Relaxed structures from a DFT study of Al(Me-amd)(C2H5) adsorbed on Al/Ni-terminated NiAl(110)

They can include metastable forms and reference structures, such as a clean host or a free molecule. Learned potentials proposed many of the starting structures, and made any amorphous part.

A slab (Al33C6H14N2Ni32), relaxed in rev-vdW-DF2 with the first 32 atoms held:
87
Lattice="9.9787 0 0 -3.3262 9.408 0 0 0 25" pbc="T T F"
Ni 0 0 6
Al 2.495 0 6
Ni 4.989 0 6
Al 7.484 0 6
Al -0.832 2.352 6
Ni 1.663 2.352 6
Al 4.158 2.352 6
Ni 6.652 2.352 6
Ni -1.663 4.704 6
Al 0.832 4.704 6
Ni 3.326 4.704 6
Al 5.821 4.704 6
Al -2.495 7.056 6
Ni 0 7.056 6
Al 2.495 7.056 6
Ni 4.989 7.056 6
Al 0.832 1.176 8.037
Ni 3.326 1.176 8.037
Al 5.821 1.176 8.037
Ni 8.316 1.176 8.037
Ni 0 3.528 8.037
Al 2.495 3.528 8.037
Ni 4.989 3.528 8.037
Al 7.484 3.528 8.037
Al -0.832 5.88 8.037
Ni 1.663 5.88 8.037
Al 4.158 5.88 8.037
Ni 6.653 5.88 8.037
Ni -1.663 8.232 8.037
Al 0.832 8.232 8.037
Ni 3.326 8.232 8.037
Al 5.821 8.232 8.037
Ni 1.661 2.353 10.026
Ni 6.65 2.352 10.032
Ni 3.327 4.699 10.028
Al 5.814 4.695 10.045
Ni 8.296 4.711 10.047
Ni 0.005 7.059 10.028
Al 2.498 7.055 10.045
Ni 1.666 9.406 10.03
Al 2.498 0.003 10.061
Al 7.486 0.002 10.056
Al 4.158 2.347 10.065
Al -0.831 2.351 10.052
Al 0.828 4.703 10.055
Al -2.486 7.062 10.054
Ni 5.02 7.071 10.067
Ni 6.644 9.387 10.061
Ni 3.33 1.173 11.997
Ni 8.318 1.173 11.978
Ni 0.004 3.524 11.979
Ni 4.992 3.523 11.99
Ni 1.671 5.88 11.976
Ni 6.674 5.858 11.993
Ni -1.659 8.229 11.978
Ni 3.324 8.232 11.957
Al 0.839 1.18 12.128
Al -0.821 5.879 12.139
Al 4.163 5.881 12.104
Al 5.825 1.171 12.161
Al 2.497 3.523 12.151
Al 7.493 3.515 12.156
Al 0.835 8.23 12.162
Al 5.81 8.237 12.373
Al 6.486 6.092 14.31
N 5.884 8.008 14.588
H -2.457 9.292 14.796
H -0.403 5.191 14.923
H 2.55 5.782 14.987
N 4.628 6.242 15.039
H 9.284 0.69 15.062
C 4.703 7.551 15.138
H 7.004 0.01 15.241
H 3.654 4.412 15.245
C 6.52 9.164 15.232
C 3.482 5.468 15.489
H -0.647 6.806 15.607
H 2.683 8 15.693
C 7.6 5.47 15.834
C -0.87 5.737 15.761
C 3.684 8.447 15.755
H 7.416 4.388 15.97
H 6.632 8.997 16.317
H 3.35 5.562 16.58
H -0.345 5.42 16.68
H 7.169 5.96 16.728
H 3.919 8.62 16.82

A slab (Al33C6H14N2Ni32), relaxed in rev-vdW-DF2 with the first 32 atoms held:
87
Lattice="9.9787 0 0 -3.3262 9.408 0 0 0 25" pbc="T T F"
Ni 0 0 6
Al 2.495 0 6
Ni 4.989 0 6
Al 7.484 0 6
Al -0.832 2.352 6
Ni 1.663 2.352 6
Al 4.158 2.352 6
Ni 6.652 2.352 6
Ni -1.663 4.704 6
Al 0.832 4.704 6
Ni 3.326 4.704 6
Al 5.821 4.704 6
Al -2.495 7.056 6
Ni 0 7.056 6
Al 2.495 7.056 6
Ni 4.989 7.056 6
Al 0.832 1.176 8.037
Ni 3.326 1.176 8.037
Al 5.821 1.176 8.037
Ni 8.316 1.176 8.037
Ni 0 3.528 8.037
Al 2.495 3.528 8.037
Ni 4.989 3.528 8.037
Al 7.484 3.528 8.037
Al -0.832 5.88 8.037
Ni 1.663 5.88 8.037
Al 4.158 5.88 8.037
Ni 6.653 5.88 8.037
Ni -1.663 8.232 8.037
Al 0.832 8.232 8.037
Ni 3.326 8.232 8.037
Al 5.821 8.232 8.037
Ni 4.99 0.007 10.031
Ni 1.658 2.352 10.031
Al 4.153 2.355 10.049
Ni 6.646 2.351 10.033
Al 0.825 4.696 10.046
Ni 8.314 4.7 10.029
Ni 0.015 7.047 10.044
Al 2.498 7.068 10.048
Ni -3.324 9.406 10.025
Al 2.495 0 10.057
Al 7.486 0.002 10.062
Al 9.141 2.349 10.064
Ni 3.329 4.738 10.066
Al 5.821 4.703 10.057
Ni 4.973 7.038 10.06
Al -2.494 7.056 10.051
Ni 3.322 1.187 11.986
Ni 8.311 1.176 11.996
Ni -0.007 3.524 11.985
Ni 4.989 3.522 11.964
Ni 1.646 5.908 11.986
Ni 6.654 5.878 11.973
Ni -1.668 8.235 11.978
Ni 3.318 8.227 11.98
Al 2.492 3.541 12.109
Al -0.838 5.88 12.146
Al 0.82 8.248 12.146
Al 5.821 8.238 12.123
Al 0.826 1.175 12.153
Al 5.818 1.174 12.165
Al 7.48 3.529 12.161
Al 4.176 5.865 12.371
Al 1.965 6.025 14.3
N 3.959 5.902 14.605
H 4.833 7.794 14.796
H 5.988 6.457 15.022
H -1.041 6.925 15.024
H 2.615 2.15 15.125
H 5.784 3.934 15.11
N 2.531 4.279 15.082
H 0.994 2.878 15.168
C 3.788 4.654 15.174
C 4.954 6.787 15.223
C 2.026 2.991 15.528
H 1.131 8.127 15.513
C 1.033 7.047 15.726
C 4.91 3.883 15.78
H 4.638 2.832 15.937
C -0.447 6.687 15.923
H -0.585 5.612 16.125
H 4.797 6.856 16.313
H 2.024 2.934 16.629
H 5.2 4.322 16.749
H 1.596 6.867 16.662
H -0.905 7.238 16.764

A slab (Al33C6H14N2Ni32), relaxed in rev-vdW-DF2 with the first 32 atoms held:
87
Lattice="9.9787 0 0 -3.3262 9.408 0 0 0 25" pbc="T T F"
Ni 0 0 6
Al 2.495 0 6
Ni 4.989 0 6
Al 7.484 0 6
Al -0.832 2.352 6
Ni 1.663 2.352 6
Al 4.158 2.352 6
Ni 6.652 2.352 6
Ni -1.663 4.704 6
Al 0.832 4.704 6
Ni 3.326 4.704 6
Al 5.821 4.704 6
Al -2.495 7.056 6
Ni 0 7.056 6
Al 2.495 7.056 6
Ni 4.989 7.056 6
Al 0.832 1.176 8.037
Ni 3.326 1.176 8.037
Al 5.821 1.176 8.037
Ni 8.316 1.176 8.037
Ni 0 3.528 8.037
Al 2.495 3.528 8.037
Ni 4.989 3.528 8.037
Al 7.484 3.528 8.037
Al -0.832 5.88 8.037
Ni 1.663 5.88 8.037
Al 4.158 5.88 8.037
Ni 6.653 5.88 8.037
Ni -1.663 8.232 8.037
Al 0.832 8.232 8.037
Ni 3.326 8.232 8.037
Al 5.821 8.232 8.037
Ni 0.002 0.007 10.027
Al 7.479 0.007 10.043
Ni 1.67 2.339 10.039
Ni 6.647 2.354 10.033
Ni -1.664 4.707 10.023
Al 0.83 4.703 10.043
Ni 3.331 4.7 10.025
Ni 4.992 7.058 10.024
Al -0.839 9.402 10.039
Al 4.159 2.348 10.068
Al 9.14 2.359 10.059
Al 5.821 4.707 10.064
Al -2.488 7.064 10.073
Ni 0.016 7.083 10.067
Al 2.5 7.051 10.06
Ni 1.635 9.388 10.066
Ni 3.269 1.129 12.012
Ni 8.292 1.177 11.983
Ni -0.002 3.547 11.978
Ni 4.988 3.538 11.991
Ni 1.666 5.853 11.968
Ni 6.648 5.884 11.991
Ni 3.344 8.242 11.957
Ni -1.631 8.284 12.006
Al 0.787 1.206 12.132
Al 5.796 1.185 12.13
Al 2.499 3.523 12.138
Al -0.843 5.88 12.113
Al 5.825 8.236 12.123
Al 7.48 3.535 12.163
Al 4.156 5.884 12.159
Al 0.891 8.181 12.369
Al 2.888 0.462 14.269
N 0.831 8.312 14.573
H 2.865 8.824 14.643
H 7.08 6.849 14.973
H 1.226 3.045 15.079
H 2.541 7.15 15.12
N -1.329 8.279 15.063
H 0.638 5.654 15.168
C -0.205 7.611 15.168
C 2.158 8.182 15.188
H 6.595 8.53 15.281
H 3.708 2.565 15.473
C -2.617 7.775 15.503
C 2.933 1.819 15.721
C -0.016 6.274 15.801
H -0.974 5.758 15.94
C 1.59 2.519 15.979
H 2.133 8.498 16.246
H 0.801 1.803 16.264
H 3.273 1.302 16.639
H -2.617 7.586 16.589
H 1.656 3.267 16.788
H 0.472 6.377 16.785

A slab (Al33C6H14N2Ni32), relaxed in rev-vdW-DF2 with the first 32 atoms held:
87
Lattice="9.9787 0 0 -3.3262 9.408 0 0 0 25" pbc="T T F"
Ni 0 0 6
Al 2.495 0 6
Ni 4.989 0 6
Al 7.484 0 6
Al -0.832 2.352 6
Ni 1.663 2.352 6
Al 4.158 2.352 6
Ni 6.652 2.352 6
Ni -1.663 4.704 6
Al 0.832 4.704 6
Ni 3.326 4.704 6
Al 5.821 4.704 6
Al -2.495 7.056 6
Ni 0 7.056 6
Al 2.495 7.056 6
Ni 4.989 7.056 6
Al 0.832 1.176 8.037
Ni 3.326 1.176 8.037
Al 5.821 1.176 8.037
Ni 8.316 1.176 8.037
Ni 0 3.528 8.037
Al 2.495 3.528 8.037
Ni 4.989 3.528 8.037
Al 7.484 3.528 8.037
Al -0.832 5.88 8.037
Ni 1.663 5.88 8.037
Al 4.158 5.88 8.037
Ni 6.653 5.88 8.037
Ni -1.663 8.232 8.037
Al 0.832 8.232 8.037
Ni 3.326 8.232 8.037
Al 5.821 8.232 8.037
Al 2.501 0.009 10.046
Ni 4.991 0.004 10.029
Al -0.827 2.349 10.049
Ni 1.668 2.352 10.031
Ni 6.658 2.352 10.033
Ni 3.324 4.705 10.025
Ni 8.315 4.697 10.03
Al 7.481 7.044 10.049
Ni -0.015 7.066 10.044
Al 7.484 0.001 10.057
Al 4.164 2.355 10.064
Al 0.831 4.704 10.057
Al 5.819 4.701 10.061
Al 2.494 7.055 10.051
Ni 5.006 7.073 10.06
Ni 6.65 9.374 10.065
Ni 3.333 1.179 11.986
Ni 8.316 1.18 11.963
Ni 0.005 3.517 11.986
Ni 4.994 3.527 11.996
Ni 1.668 5.877 11.978
Ni 6.66 5.883 11.978
Ni -1.645 8.207 11.986
Ni 3.325 8.234 11.973
Al 0.834 1.163 12.109
Al -0.821 5.864 12.147
Al 4.157 5.873 12.122
Al 0.839 8.231 12.146
Al 5.826 1.175 12.162
Al 2.5 3.528 12.154
Al 7.487 3.528 12.165
Al 5.803 8.244 12.37
Al -1.961 8.12 14.301
N 6.02 8.202 14.602
H 5.182 6.294 14.791
H 1.046 7.191 15.006
H 4.004 7.609 15.026
N 0.76 0.448 15.08
H 0.639 2.575 15.11
C 9.49 0.046 15.172
H 7.461 0.677 15.15
H 2.271 1.875 15.188
C 5.044 7.297 15.221
C 1.235 1.746 15.529
H -1.14 6.029 15.534
C -1.022 7.11 15.731
C 8.355 0.791 15.784
H 8.587 1.857 15.891
C 0.466 7.447 15.909
H 0.626 8.521 16.1
H 5.207 7.228 16.311
H 1.215 1.809 16.63
H 0.923 6.894 16.749
H -1.573 7.311 16.67
H 8.118 0.38 16.78

A slab (Al33C6H14N2Ni32), relaxed in rev-vdW-DF2 with the first 32 atoms held:
87
Lattice="9.9787 0 0 -3.3262 9.408 0 0 0 25" pbc="T T F"
Ni 0 0 6
Al 2.495 0 6
Ni 4.989 0 6
Al 7.484 0 6
Al -0.832 2.352 6
Ni 1.663 2.352 6
Al 4.158 2.352 6
Ni 6.652 2.352 6
Ni -1.663 4.704 6
Al 0.832 4.704 6
Ni 3.326 4.704 6
Al 5.821 4.704 6
Al -2.495 7.056 6
Ni 0 7.056 6
Al 2.495 7.056 6
Ni 4.989 7.056 6
Al 0.832 1.176 8.037
Ni 3.326 1.176 8.037
Al 5.821 1.176 8.037
Ni 8.316 1.176 8.037
Ni 0 3.528 8.037
Al 2.495 3.528 8.037
Ni 4.989 3.528 8.037
Al 7.484 3.528 8.037
Al -0.832 5.88 8.037
Ni 1.663 5.88 8.037
Al 4.158 5.88 8.037
Ni 6.653 5.88 8.037
Ni -1.663 8.232 8.037
Al 0.832 8.232 8.037
Ni 3.326 8.232 8.037
Al 5.821 8.232 8.037
Ni 4.985 0.001 10.019
Ni 6.671 2.338 10.028
Al -0.818 2.367 10.044
Al 4.174 2.366 10.019
Al 0.833 4.722 10.037
Ni 3.321 4.708 10.011
Al 5.812 4.684 10.02
Ni 8.313 4.708 10.019
Al 2.478 7.049 10.037
Al 4.148 9.391 10.046
Ni 1.671 2.349 10.059
Ni 4.995 7.05 10.059
Al -2.497 7.073 10.1
Ni -0.03 7.077 10.053
Al -0.848 9.404 10.102
Ni 9.969 0.006 10.151
Ni 3.424 1.257 11.931
Ni 6.61 5.764 11.93
Ni 8.28 1.204 11.95
Ni 4.999 3.521 11.967
Ni 0.015 3.591 11.954
Ni 1.643 5.895 11.981
Ni 3.271 8.195 11.953
Al 2.51 3.569 12.135
Al -0.854 5.875 12.146
Al 4.126 5.851 12.135
Ni -1.647 8.214 12.15
Al 0.826 8.255 12.144
Al 5.85 1.169 12.171
Al 0.877 1.253 12.2
Al 7.5 3.504 12.165
Al 5.762 8.165 12.204
C -2.371 8.728 14.032
N 0.847 0.821 14.111
N 6.153 8.34 14.121
Al 8.855 0.799 14.232
H 2.801 1.422 14.744
H 6.236 6.288 14.725
H 1.506 2.625 14.933
H 4.674 7.11 14.936
C 1.738 1.551 15.018
H -1.499 7.021 15.033
C 5.764 7.245 15.016
H -0.47 8.463 15.029
H 6.884 3.17 15.12
C -1.507 8.115 15.117
H 8.496 3.586 15.722
C 8.004 1.45 15.895
C 7.623 2.938 15.906
H 7.107 0.83 16.081
H 1.596 1.25 16.069
H 6.009 7.464 16.068
H -1.877 8.382 16.126
H 8.699 1.229 16.727
H 7.179 3.249 16.866
